Relaxed point defects in HfTi3C4 (Pm-3m)

Each is one defect in a periodic cell, named by the atoms that it adds and removes. Nearby atoms may have rearranged, and its site needn't be the most stable one. Unless it was free, the lattice is the bulk crystal's, which may come from another functional.

One interstitial H atom (C16HHf4Ti12), relaxed in r2SCAN with the lattice free:
33
Lattice="-4.4201 -4.4201 -4.4201 -4.4309 -4.4309 4.4417 -4.4417 4.4309 4.4309" pbc="T T T"
Ti -6.626 -4.419 -2.182
C -6.631 -2.204 -2.188
Ti -4.432 -2.203 -2.187
C -8.845 -6.63 0.042
Hf -8.854 -4.413 0.033
C -6.636 -4.41 0.035
C -8.851 -2.202 0.036
Ti -6.638 -2.197 0.028
C -4.421 -2.207 0.037
Hf -8.86 0.011 0.027
C -6.639 0.015 0.031
Hf -4.422 0.006 0.022
C -2.211 0.009 0.025
Ti -6.666 -4.334 2.221
Ti -8.859 -2.197 2.249
C -6.644 -2.202 2.243
C -8.856 0.015 2.248
Ti -6.643 -0.002 2.244
C -4.419 0.008 2.24
C -6.685 2.186 2.202
Ti -4.343 2.194 2.21
Ti -11.069 -4.419 2.261
C -8.852 -4.41 2.251
C -11.075 -2.204 2.256
Ti -4.428 -2.209 2.25
H -6.029 2.842 2.858
Ti -11.074 -2.203 4.455
C -8.85 -2.207 4.466
Ti -6.637 -2.209 4.459
Hf -8.865 0.006 4.465
C -6.647 0.008 4.468
Ti -6.677 2.194 4.544
C -8.862 0.009 6.676
